Relaxed structures from a DFT study of one H2O molecule in hydrogenated amorphous silicon carbonitride (SiCN:H) with 39% H (modelled as Si36N22C28H54)

They can include metastable forms, forms that only their symmetry keeps from distorting, and reference structures, such as a clean host or a free molecule. Many lattices were held, and may come from another functional. Learned potentials proposed many of the starting structures, and made any amorphous part.

A cell of the film with one added H2O (28 C, 56 H, 22 N, 1 O and 36 Si atoms), relaxed in r2SCAN+rVV10:
143
Lattice="11.2074 -0.1609 0 -0.1613 11.5685 -0.4409 -0.002 -0.445 11.0987" pbc="T T T"
C 0.964 7.978 -0.224
C 5.531 8.334 -0.247
Si 3.723 2.127 -0.013
H 0.081 8.545 0.107
N 3.309 3.82 0.23
N 8.115 6.808 0.198
N 6.526 10.943 0.241
H 0.649 5.649 0.296
C 5.612 2.384 0.354
Si 4.637 6.847 0.42
Si 7.441 5.25 0.559
H 1.489 7.576 0.637
H 1.476 4.398 0.669
O 0.58 4.798 0.748
N 5.685 5.451 0.715
H 10.055 10.647 0.718
H 6.275 0.29 0.759
N 9.05 10.548 0.825
Si 2.854 11.018 0.853
H 8.547 7.288 0.984
Si 5.79 9.634 1.012
Si 4.857 3.983 1.091
H 5.879 1.806 1.249
N 3.184 1.185 1.335
H 0.632 11.25 1.434
H 2.983 8.078 1.721
N 4.286 10.225 1.672
H 0.344 2.161 1.946
C 3.645 7.238 1.93
N 7.052 9.086 2.044
C 1.418 10.723 1.984
H 1.127 9.668 2.075
C 8.089 4.648 2.203
H 9.183 4.576 2.204
H 3.029 6.364 2.173
H 7.695 3.645 2.425
Si 8.559 9.854 2.372
H 0.403 4.665 2.559
H 6.891 8.234 2.576
H 10.444 10.944 2.631
H 9.507 8.744 2.681
C 4.233 3.616 2.783
H 4.233 7.508 2.805
Si 3.471 1.912 2.95
H 3.495 4.393 3.018
H 7.777 5.309 3.022
H 5.75 1.241 3.324
Si 4.474 10.717 3.344
Si 0.445 2.501 3.392
N 0.458 4.21 3.48
H 5.002 3.664 3.555
C 4.8 0.958 3.797
H 1.288 7.177 3.759
H 5.788 7.437 3.857
N 8.485 10.81 3.929
H 9.408 2.099 4.037
C 1.997 1.724 4.119
Si 1.765 -0.189 4.181
H 3.885 6.098 4.154
N 10.294 1.651 4.273
N 5.822 10.072 4.304
N 2.99 10.506 4.26
Si 10.231 -0.077 4.373
H 7.193 1.896 4.686
C 1.35 6.801 4.791
H 5.18 4.687 4.926
Si 0.556 5.094 4.942
N 0.246 11.11 4.85
H 9.43 5.724 5.017
Si 5.748 8.447 4.952
Si 7.133 11.064 5.027
Si 3.169 6.775 5.234
H 8.201 8.19 5.309
H 0.788 7.513 5.411
Si 5.023 1.271 5.614
C 6.881 1.349 5.586
C 10.07 5.141 5.692
H 9.605 4.158 5.829
C 4.05 8.367 5.782
Si 2.241 2.526 5.861
C 7.334 7.943 5.939
Si 3.425 10.165 5.892
N 1.575 4.141 5.976
H 7.336 4.549 6.036
H 7.278 6.849 6.034
Si 4.911 4.372 6.346
C 4.057 2.643 6.445
H 9.552 1.897 6.572
N 4.703 -0.096 6.722
H 10.08 5.648 6.664
C 3.708 5.795 6.847
H 0.205 2.155 6.897
C 6.74 4.145 6.866
C 7.314 10.646 6.919
Si 0.763 -0.138 6.998
C 1.157 1.663 7.142
Si 7.258 2.338 7.121
C 2.088 10.417 7.163
H 1.648 9.427 7.312
Si 2.095 5.007 7.387
Si 4.212 7.496 7.405
H 10.161 9.711 7.446
C 9.006 1.865 7.522
H 1.132 6.117 7.649
Si 7.206 8.855 7.568
H 7.008 4.739 7.746
C 10.355 10.774 7.654
Si 5.877 -0.176 8.016
N 5.689 8.122 8.042
Si 8.858 0.117 8.23
Si 4.481 2.272 8.273
H 9.542 2.474 8.26
C 6.177 1.591 8.462
H 0.717 8.802 8.72
H 10.795 10.781 8.667
Si 1.606 2.255 8.832
N 2.075 3.95 8.775
N 3.281 8.112 8.787
Si 2.982 11.024 8.77
N 4.695 3.849 8.961
C 4.791 10.584 8.983
H 6.954 6.229 9.166
H 9.138 8.575 9.241
C 3.163 1.318 9.348
H 5.618 4.089 9.31
C 8.062 8.806 9.332
H 7.985 4.062 9.372
Si 4.82 8.775 9.376
H 3.283 6.614 9.667
Si 1.847 8.627 9.657
H 0.495 2.06 9.805
Si 3.34 4.321 9.892
C 8.39 0.444 10.068
Si 7.003 1.863 10.135
Si 7.221 7.311 10.149
H 5.177 -0.368 10.297
C 7.919 3.534 10.332
H 0.581 6.706 10.258
N 2.393 10.174 10.284
N 3.44 5.906 10.39
H 9.297 0.913 10.492
Si 8.02 10.375 10.531
H 8.973 3.312 10.576

A cell of the film with one added H2O (28 C, 56 H, 22 N, 1 O and 36 Si atoms), relaxed in r2SCAN+rVV10:
143
Lattice="11.2074 -0.1609 0 -0.1613 11.5685 -0.4409 -0.002 -0.445 11.0987" pbc="T T T"
C 5.527 8.328 -0.257
C 0.983 7.949 -0.191
Si 3.708 2.124 -0.013
H 0.076 8.5 0.102
N 3.303 3.811 0.236
N 8.111 6.813 0.177
N 6.496 10.926 0.19
C 5.59 2.371 0.344
Si 4.632 6.84 0.412
Si 7.432 5.271 0.592
N 5.68 5.445 0.708
H 1.509 7.614 0.697
H 10.024 10.704 0.736
N 9.013 10.651 0.85
H 6.414 0.293 0.927
Si 2.854 11.006 0.852
H 8.526 7.309 0.962
Si 5.785 9.627 1
Si 4.85 3.972 1.079
H 5.875 1.808 1.24
N 3.174 1.171 1.334
H 0.63 11.215 1.432
H 8.744 2.444 1.629
N 4.289 10.213 1.675
H 8.686 0.904 1.83
H 3.002 8.073 1.757
H 0.316 2.134 1.938
C 3.664 7.227 1.938
N 7.055 9.092 2.04
C 1.42 10.7 1.986
O 8.26 1.751 2.099
H 1.141 9.643 2.08
H 3.054 6.349 2.177
C 8.054 4.854 2.304
H 9.137 4.684 2.357
Si 8.552 9.864 2.384
H 0.61 4.668 2.545
H 6.875 8.265 2.607
H 9.527 8.765 2.634
H 10.442 10.962 2.632
H 7.553 3.978 2.732
C 4.249 3.604 2.782
H 4.273 7.477 2.804
Si 3.481 1.901 2.943
H 3.52 4.385 3.031
H 7.822 5.702 2.964
H 5.758 1.237 3.324
Si 4.477 10.71 3.344
Si 0.451 2.476 3.385
N 0.47 4.2 3.434
H 5.028 3.639 3.544
H 1.298 7.177 3.74
Si 1.608 11.365 3.737
C 4.807 0.948 3.793
H 9.419 2.029 3.935
H 5.797 7.434 3.859
N 8.494 10.806 3.94
C 2.001 1.713 4.11
H 3.892 6.088 4.155
N 10.307 1.66 4.293
N 5.827 10.064 4.303
N 2.993 10.496 4.26
Si 10.241 -0.072 4.386
H 7.2 1.882 4.683
C 1.353 6.79 4.769
N 0.252 11.096 4.849
H 5.176 4.677 4.935
Si 0.561 5.085 4.917
H 9.436 5.729 4.977
Si 5.748 8.442 4.956
Si 7.129 11.065 5.03
Si 3.17 6.766 5.23
H 8.201 8.187 5.312
H 0.784 7.496 5.389
Si 5.021 1.266 5.61
C 6.878 1.347 5.586
C 10.06 5.108 5.632
H 9.588 4.122 5.709
C 4.048 8.358 5.78
Si 2.238 2.515 5.857
C 7.334 7.937 5.942
Si 3.423 10.157 5.894
N 1.567 4.13 5.961
H 7.28 6.844 6.037
H 7.33 4.56 6.061
C 4.05 2.634 6.444
Si 4.901 4.364 6.355
H 9.54 1.913 6.57
H 10.059 5.563 6.63
N 4.698 -0.102 6.719
C 3.692 5.787 6.845
H 0.195 2.14 6.883
C 6.729 4.142 6.881
C 7.304 10.643 6.918
Si 0.763 -0.149 6.997
C 1.149 1.655 7.136
Si 7.247 2.335 7.122
C 2.082 10.405 7.164
H 1.641 9.415 7.316
Si 2.076 4.998 7.383
Si 4.203 7.486 7.405
H 10.151 9.704 7.43
C 8.997 1.866 7.521
H 1.108 6.107 7.626
Si 7.196 8.854 7.563
C 10.347 10.766 7.643
H 6.988 4.721 7.774
Si 5.866 -0.176 8.018
N 5.683 8.117 8.039
Si 8.851 0.113 8.215
Si 4.464 2.267 8.277
H 9.531 2.469 8.266
C 6.167 1.593 8.467
H 0.708 8.774 8.733
H 10.783 10.767 8.658
Si 1.591 2.248 8.827
N 2.039 3.948 8.778
N 3.273 8.104 8.783
Si 2.969 11.015 8.774
N 4.655 3.848 8.956
C 4.778 10.582 8.98
H 6.948 6.221 9.144
H 9.133 8.563 9.231
C 3.142 1.31 9.349
H 5.572 4.089 9.318
C 8.059 8.797 9.329
H 7.988 4.057 9.442
Si 4.808 8.774 9.369
H 3.288 6.603 9.655
Si 1.84 8.599 9.671
H 0.47 2.049 9.794
Si 3.299 4.312 9.912
C 8.384 0.433 10.049
Si 7.206 7.302 10.129
Si 6.986 1.849 10.151
H 5.179 -0.388 10.304
N 2.385 10.156 10.286
C 7.923 3.515 10.396
N 3.44 5.902 10.384
H 0.648 6.612 10.362
H 9.301 0.894 10.46
Si 7.999 10.363 10.501
H 8.982 3.284 10.612

A cell of the film with one added H2O (28 C, 56 H, 22 N, 1 O and 36 Si atoms), relaxed in r2SCAN+rVV10:
143
Lattice="11.2074 -0.1609 0 -0.1613 11.5685 -0.4409 -0.002 -0.445 11.0987" pbc="T T T"
C 5.533 8.331 -0.246
C 1.036 7.99 -0.126
Si 3.714 2.131 -0.011
H 0.1 8.508 0.131
N 3.317 3.817 0.238
N 8.139 6.79 0.154
N 6.534 10.935 0.25
C 5.61 2.371 0.353
Si 4.641 6.84 0.413
Si 7.435 5.238 0.546
H 6.269 0.278 0.745
N 5.693 5.444 0.7
H 10.062 10.578 0.698
H 1.576 7.739 0.781
N 9.053 10.531 0.817
Si 2.853 11.017 0.853
H 8.526 7.287 0.955
Si 5.792 9.628 1.018
Si 4.86 3.977 1.082
H 5.877 1.793 1.248
N 3.186 1.182 1.337
H 0.634 11.254 1.43
N 4.286 10.217 1.675
H 3.067 8.081 1.829
H 0.369 2.179 1.903
C 3.7 7.204 1.957
N 7.057 9.074 2.048
C 1.416 10.727 1.984
H 1.121 9.674 2.076
H 9.177 4.614 2.24
C 8.082 4.668 2.204
H 3.066 6.339 2.178
H 7.7 3.662 2.43
Si 8.558 9.858 2.372
H 0.575 4.716 2.542
H 6.884 8.242 2.609
H 10.441 10.97 2.616
H 9.515 8.76 2.695
C 4.268 3.609 2.786
H 4.339 7.396 2.815
Si 3.483 1.912 2.946
H 3.547 4.394 3.045
H 7.743 5.331 3.01
H 5.752 1.228 3.329
Si 4.468 10.711 3.347
Si 0.468 2.509 3.351
N 0.506 4.229 3.43
H 5.053 3.636 3.543
C 4.799 0.949 3.799
H 1.288 7.21 3.766
H 5.798 7.433 3.874
N 8.481 10.837 3.917
H 9.419 2.132 3.99
C 2 1.732 4.107
Si 1.762 -0.183 4.177
N 10.304 1.685 4.23
H 3.873 6.088 4.17
N 5.821 10.07 4.305
N 2.981 10.505 4.263
Si 10.228 -0.048 4.356
H 7.181 1.903 4.689
C 1.346 6.812 4.791
N 0.236 11.132 4.842
H 5.168 4.689 4.937
Si 0.557 5.104 4.921
H 9.441 5.735 4.921
Si 5.748 8.449 4.963
Si 7.128 11.071 5.024
Si 3.163 6.778 5.243
H 8.2 8.196 5.314
H 0.777 7.508 5.422
Si 5.013 1.27 5.616
C 6.871 1.355 5.589
C 10.045 5.119 5.6
H 9.575 4.131 5.662
C 4.046 8.368 5.787
Si 2.232 2.532 5.855
C 7.334 7.946 5.944
Si 3.414 10.163 5.896
N 1.563 4.146 5.966
H 7.284 6.852 6.039
H 7.328 4.558 6.051
C 4.045 2.643 6.444
Si 4.901 4.374 6.358
H 9.537 1.904 6.568
H 10.003 5.571 6.598
N 4.692 -0.098 6.723
H 0.193 2.159 6.893
C 6.73 4.149 6.878
C 3.695 5.797 6.854
C 7.306 10.65 6.917
Si 0.753 -0.133 6.994
C 1.147 1.67 7.138
Si 7.247 2.344 7.123
C 2.074 10.415 7.166
H 1.628 9.429 7.325
Si 2.077 5.015 7.384
Si 4.204 7.498 7.413
H 10.151 9.714 7.426
C 8.995 1.867 7.521
H 1.115 6.126 7.627
Si 7.205 8.857 7.567
C 10.346 10.774 7.645
H 7.007 4.735 7.762
Si 5.868 -0.175 8.015
N 5.685 8.127 8.045
Si 8.851 0.118 8.226
Si 4.464 2.273 8.275
H 9.53 2.486 8.252
C 6.163 1.594 8.462
H 10.787 10.769 8.658
Si 1.591 2.257 8.83
N 2.022 3.968 8.792
N 3.279 8.116 8.795
H 0.708 8.759 8.754
Si 2.969 11.024 8.774
N 4.651 3.853 8.953
O 9.975 5.707 9.008
C 4.783 10.59 8.987
H 10.744 5.14 9.164
H 6.934 6.219 9.153
H 9.132 8.551 9.227
H 5.57 4.104 9.303
C 8.061 8.801 9.325
C 3.146 1.32 9.351
H 8.01 4.035 9.374
Si 4.816 8.781 9.379
H 3.293 6.613 9.661
Si 1.846 8.613 9.687
H 0.473 2.054 9.798
Si 3.301 4.32 9.913
H 9.544 5.838 9.878
C 8.381 0.435 10.063
Si 6.991 1.85 10.135
Si 7.203 7.309 10.123
H 5.165 -0.358 10.299
C 7.917 3.513 10.335
N 2.386 10.177 10.287
N 3.446 5.909 10.387
H 9.287 0.904 10.49
H 0.755 6.609 10.48
Si 8.02 10.364 10.527
H 8.964 3.267 10.584

A cell of the film with one added H2O (28 C, 56 H, 22 N, 1 O and 36 Si atoms), relaxed in r2SCAN+rVV10:
143
Lattice="11.2074 -0.1609 0 -0.1613 11.5685 -0.4409 -0.002 -0.445 11.0987" pbc="T T T"
C 0.996 7.964 -0.231
C 5.551 8.325 -0.246
Si 3.723 2.126 -0.015
H 0.089 8.521 0.049
N 3.319 3.807 0.229
N 6.54 10.936 0.237
N 8.1 6.812 0.272
C 5.618 2.377 0.357
Si 4.632 6.845 0.418
Si 7.411 5.233 0.58
N 5.669 5.446 0.717
H 1.489 7.608 0.666
H 10.069 10.62 0.712
H 6.287 0.283 0.759
N 9.061 10.55 0.824
Si 2.865 11.01 0.849
Si 5.804 9.63 1.012
Si 4.845 3.976 1.09
H 8.183 7.354 1.135
H 10.112 6.491 1.166
N 3.195 1.174 1.333
H 5.888 1.799 1.25
H 0.641 11.227 1.427
H 2.985 8.078 1.729
N 4.303 10.219 1.674
H 0.338 2.165 1.922
C 3.652 7.241 1.933
O 10.6 6.389 2.003
C 1.429 10.709 1.982
N 7.074 9.089 2.054
H 1.15 9.651 2.073
C 7.98 4.551 2.225
H 3.039 6.366 2.175
H 9.066 4.434 2.29
H 7.519 3.564 2.384
Si 8.565 9.892 2.38
H 10.441 7.225 2.467
H 0.234 4.763 2.631
H 10.45 10.981 2.622
H 6.858 8.319 2.685
H 9.53 8.8 2.716
C 4.24 3.611 2.787
H 4.248 7.511 2.802
Si 3.483 1.909 2.944
H 3.494 4.382 3.018
H 7.658 5.197 3.053
H 5.761 1.243 3.326
Si 4.485 10.717 3.344
Si 0.47 2.514 3.363
N 0.536 4.223 3.442
H 5.011 3.662 3.556
C 4.81 0.956 3.797
H 1.326 7.176 3.751
H 5.811 7.448 3.86
N 8.494 10.843 3.929
H 9.427 2.133 4.032
C 2.004 1.725 4.107
Si 1.773 -0.19 4.175
H 3.911 6.103 4.155
N 10.314 1.683 4.261
N 5.839 10.075 4.304
N 3 10.508 4.26
Si 10.243 -0.044 4.37
H 7.2 1.905 4.692
C 1.376 6.81 4.786
N 0.25 11.118 4.843
H 5.189 4.684 4.934
Si 0.583 5.102 4.92
H 9.45 5.707 4.905
Si 5.763 8.454 4.962
Si 7.14 11.076 5.032
Si 3.189 6.777 5.234
H 8.219 8.204 5.312
H 0.813 7.523 5.404
Si 5.027 1.274 5.615
C 6.885 1.358 5.591
C 10.073 5.151 5.618
H 9.614 4.169 5.772
C 4.068 8.37 5.786
Si 2.245 2.527 5.855
C 7.354 7.949 5.941
Si 3.435 10.165 5.892
N 1.581 4.142 5.967
H 7.303 6.855 6.03
H 7.341 4.561 6.053
C 4.059 2.642 6.444
Si 4.914 4.371 6.354
H 9.554 1.908 6.572
H 10.054 5.688 6.573
N 4.714 -0.096 6.72
C 3.713 5.795 6.847
H 0.208 2.153 6.889
C 6.742 4.15 6.877
C 7.323 10.65 6.923
Si 0.77 -0.137 6.993
C 1.161 1.664 7.136
Si 7.26 2.345 7.127
C 2.095 10.416 7.158
H 1.654 9.426 7.307
Si 2.095 5.007 7.385
Si 4.227 7.492 7.407
H 10.166 9.714 7.443
C 9.01 1.871 7.524
H 1.129 6.117 7.636
Si 7.222 8.855 7.572
C 10.363 10.777 7.651
H 7.001 4.74 7.763
Si 5.884 -0.173 8.018
N 5.711 8.111 8.047
Si 8.867 0.122 8.23
Si 4.477 2.275 8.276
H 9.549 2.479 8.261
C 6.178 1.597 8.465
H 0.737 8.793 8.709
H 10.806 10.782 8.663
Si 1.608 2.254 8.828
N 2.059 3.952 8.776
N 3.3 8.115 8.781
Si 2.988 11.019 8.769
N 4.673 3.854 8.956
C 4.801 10.583 8.982
H 7.037 6.218 9.16
H 9.158 8.575 9.245
C 3.162 1.313 9.346
H 5.591 4.093 9.317
C 8.082 8.802 9.339
H 7.989 4.07 9.376
Si 4.837 8.773 9.375
H 3.291 6.609 9.655
Si 1.861 8.613 9.654
H 0.491 2.053 9.797
Si 3.315 4.317 9.911
C 8.398 0.448 10.068
Si 7.003 1.865 10.139
Si 7.238 7.301 10.154
H 5.183 -0.367 10.296
C 7.922 3.545 10.338
H 0.662 6.633 10.311
N 2.402 10.166 10.28
N 3.451 5.907 10.38
H 9.306 0.915 10.492
Si 8.033 10.375 10.527
H 8.973 3.313 10.582

A cell of the film with one added H2O (28 C, 56 H, 22 N, 1 O and 36 Si atoms), relaxed in r2SCAN+rVV10:
143
Lattice="11.2074 -0.1609 0 -0.1613 11.5685 -0.4409 -0.002 -0.445 11.0987" pbc="T T T"
C 5.516 8.315 -0.272
C 0.963 7.923 -0.233
Si 3.69 2.109 -0.036
H 0.052 8.467 0.059
N 3.291 3.796 0.201
N 8.092 6.786 0.176
N 6.516 10.923 0.233
C 5.584 2.356 0.334
Si 4.627 6.824 0.389
Si 7.417 5.23 0.543
H 6.242 0.262 0.719
N 5.666 5.424 0.691
H 1.485 7.585 0.656
H 10.045 10.558 0.672
N 9.037 10.527 0.795
Si 2.834 10.982 0.828
H 8.516 7.27 0.964
Si 5.776 9.609 0.992
Si 4.827 3.959 1.061
H 5.857 1.778 1.227
N 3.159 1.149 1.308
H 0.603 11.15 1.403
H 2.971 8.037 1.712
N 4.271 10.197 1.652
H 0.3 2.068 1.899
C 3.651 7.209 1.907
N 7.04 9.062 2.025
C 1.404 10.661 1.963
H 1.151 9.597 2.064
C 8.054 4.633 2.195
H 9.149 4.578 2.233
H 3.06 6.321 2.155
Si 8.537 9.845 2.344
H 7.669 3.624 2.405
H 0.627 4.637 2.468
H 6.876 8.22 2.573
H 10.454 11.056 2.59
H 9.519 8.77 2.665
C 4.209 3.587 2.757
H 4.251 7.484 2.772
Si 3.455 1.879 2.917
H 3.471 4.364 2.995
H 7.713 5.286 3.009
H 5.734 1.217 3.303
Si 0.435 2.459 3.33
Si 4.459 10.696 3.321
N 0.485 4.173 3.36
H 4.979 3.634 3.529
H 1.456 7.015 3.546
Si 1.58 11.344 3.71
C 4.783 0.935 3.774
H 5.772 7.446 3.814
N 8.47 10.831 3.884
C 1.972 1.685 4.08
H 9.408 2.167 4.074
H 4.033 6.093 4.141
N 2.97 10.486 4.239
Si 10.203 -0.034 4.345
N 10.29 1.697 4.279
N 5.813 10.062 4.281
C 1.445 6.721 4.605
H 7.17 1.885 4.667
Si 0.593 5.072 4.832
N 0.206 11.09 4.838
H 5.182 4.621 4.907
H 9.487 5.781 4.912
Si 5.733 8.436 4.927
Si 7.123 11.053 5.003
H 0.835 7.479 5.107
Si 3.218 6.739 5.169
H 8.173 8.109 5.311
H 10.757 9.167 5.32
C 10.095 5.127 5.547
Si 5.006 1.246 5.593
C 6.864 1.336 5.568
H 9.609 4.147 5.61
O 10.318 8.357 5.66
Si 2.226 2.502 5.821
C 4.033 8.351 5.752
N 1.569 4.117 5.909
C 7.282 7.907 5.916
Si 3.408 10.141 5.869
H 7.327 4.544 6.043
H 7.187 6.817 6.032
Si 4.899 4.339 6.33
C 4.036 2.613 6.421
H 10.717 8.173 6.522
H 9.53 1.899 6.564
H 10.101 5.56 6.553
N 4.688 -0.124 6.7
C 3.701 5.771 6.803
H 0.185 2.148 6.857
C 6.722 4.129 6.861
C 7.311 10.63 6.898
Si 0.747 -0.133 6.994
C 1.139 1.661 7.108
Si 7.233 2.325 7.105
C 2.064 10.4 7.137
Si 2.079 4.991 7.327
H 1.624 9.411 7.293
Si 4.196 7.476 7.373
C 8.98 1.863 7.511
Si 7.192 8.829 7.535
H 1.113 6.108 7.558
H 10.221 9.768 7.719
C 10.372 10.852 7.721
H 6.974 4.713 7.753
Si 5.861 -0.199 7.996
N 5.668 8.109 8.019
Si 8.837 0.119 8.222
H 9.51 2.476 8.25
Si 4.45 2.248 8.251
C 6.15 1.571 8.441
N 2.039 3.95 8.734
H 0.695 8.747 8.696
Si 1.583 2.253 8.798
N 3.26 8.09 8.754
Si 2.955 10.999 8.751
N 4.651 3.83 8.927
C 4.768 10.566 8.964
H 10.991 -0.501 9.146
H 6.938 6.21 9.137
H 9.123 8.55 9.224
C 3.127 1.296 9.325
H 5.569 4.067 9.289
C 8.047 8.785 9.306
H 7.955 4.043 9.359
Si 4.799 8.755 9.351
H 3.283 6.591 9.63
Si 1.827 8.578 9.641
H 0.463 2.072 9.766
Si 3.295 4.302 9.876
C 8.354 0.433 10.054
Si 6.969 1.842 10.119
Si 7.203 7.29 10.122
H 5.149 -0.384 10.278
C 7.892 3.511 10.318
H 0.636 6.587 10.315
N 2.366 10.137 10.259
N 3.438 5.888 10.355
H 9.259 0.899 10.484
H 8.945 3.277 10.549
Si 8 10.356 10.508

A cell of the film with one added H2O (28 C, 56 H, 22 N, 1 O and 36 Si atoms), relaxed in r2SCAN+rVV10:
143
Lattice="11.2074 -0.1609 0 -0.1613 11.5685 -0.4409 -0.002 -0.445 11.0987" pbc="T T T"
C 0.991 7.988 -0.171
C 5.543 8.344 -0.194
Si 3.716 2.145 0.038
H 0.084 8.549 0.106
N 3.312 3.826 0.281
N 8.094 6.832 0.322
N 6.53 10.954 0.285
C 5.611 2.396 0.41
Si 4.625 6.864 0.47
Si 7.405 5.253 0.631
H 1.484 7.642 0.73
H 6.284 0.304 0.817
N 5.663 5.465 0.769
H 10.059 10.661 0.769
N 9.053 10.574 0.878
Si 2.857 11.03 0.901
Si 4.839 3.996 1.143
Si 5.797 9.649 1.065
H 10.116 6.515 1.233
H 8.181 7.373 1.185
H 5.88 1.817 1.304
N 3.188 1.194 1.386
H 0.635 11.25 1.481
N 4.296 10.239 1.726
H 2.989 8.102 1.794
H 0.334 2.186 1.973
C 3.648 7.257 1.987
C 1.422 10.731 2.035
O 10.588 6.426 2.08
N 7.068 9.11 2.106
H 1.14 9.673 2.125
H 3.029 6.385 2.225
H 9.061 4.44 2.332
C 7.977 4.575 2.277
Si 8.559 9.914 2.433
H 7.501 3.599 2.452
H 10.421 7.27 2.527
H 0.223 4.783 2.688
H 6.854 8.338 2.736
H 10.44 10.99 2.677
C 4.231 3.632 2.839
H 9.521 8.819 2.77
H 4.25 7.514 2.856
Si 3.476 1.929 2.997
H 3.482 4.401 3.066
H 7.677 5.236 3.102
H 5.754 1.263 3.38
Si 0.464 2.534 3.415
Si 4.478 10.737 3.397
N 0.529 4.242 3.496
H 4.999 3.686 3.612
H 1.317 7.192 3.804
C 4.804 0.976 3.85
H 5.805 7.467 3.914
N 8.486 10.862 3.984
H 9.42 2.147 4.077
Si 1.767 -0.17 4.228
C 1.998 1.745 4.16
H 3.903 6.121 4.21
N 10.307 1.699 4.308
N 2.993 10.527 4.313
Si 10.235 -0.028 4.423
N 5.832 10.094 4.357
H 7.193 1.923 4.746
C 1.368 6.829 4.841
N 0.244 11.137 4.896
H 5.182 4.703 4.988
Si 0.575 5.121 4.975
H 9.441 5.723 4.965
Si 5.756 8.473 5.016
Si 7.132 11.096 5.086
Si 3.181 6.796 5.288
H 8.212 8.224 5.365
H 0.805 7.543 5.457
C 6.878 1.378 5.645
Si 5.02 1.294 5.668
C 10.066 5.165 5.674
H 9.609 4.181 5.823
C 4.061 8.389 5.839
Si 2.238 2.546 5.908
Si 3.428 10.184 5.945
N 1.574 4.161 6.02
C 7.347 7.969 5.994
H 7.334 4.58 6.106
H 7.297 6.875 6.082
Si 4.907 4.391 6.408
C 4.052 2.661 6.498
H 9.545 1.926 6.623
H 10.046 5.697 6.633
N 4.706 -0.077 6.773
H 0.201 2.173 6.943
C 6.736 4.169 6.931
C 3.706 5.815 6.901
Si 0.763 -0.118 7.046
C 7.315 10.669 6.977
C 1.154 1.683 7.189
Si 7.253 2.364 7.18
C 2.087 10.435 7.211
Si 2.088 5.027 7.438
H 1.647 9.445 7.361
Si 4.22 7.511 7.46
H 10.158 9.733 7.493
C 9.003 1.89 7.575
Si 7.215 8.875 7.625
H 1.122 6.136 7.69
C 10.355 10.795 7.703
H 6.995 4.759 7.817
Si 5.876 -0.153 8.071
N 5.704 8.131 8.1
Si 8.859 0.141 8.282
Si 4.47 2.295 8.329
H 9.543 2.498 8.311
C 6.171 1.616 8.519
H 10.798 10.798 8.715
N 2.051 3.971 8.829
N 3.293 8.134 8.835
H 0.729 8.808 8.763
Si 2.98 11.039 8.822
Si 1.601 2.273 8.881
N 4.666 3.875 9.008
C 4.792 10.602 9.035
H 7.028 6.237 9.212
H 9.151 8.594 9.298
C 3.155 1.332 9.399
H 5.584 4.113 9.371
H 7.986 4.088 9.429
Si 4.829 8.793 9.428
C 8.075 8.822 9.392
H 3.285 6.628 9.707
Si 1.854 8.632 9.708
H 0.485 2.071 9.85
Si 3.308 4.336 9.964
C 8.391 0.468 10.12
Si 6.996 1.884 10.192
Si 7.23 7.321 10.206
H 5.176 -0.348 10.349
N 2.394 10.186 10.333
C 7.915 3.563 10.391
N 3.442 5.927 10.434
H 0.656 6.652 10.38
H 9.299 0.934 10.545
H 8.966 3.33 10.637
Si 8.025 10.395 10.579
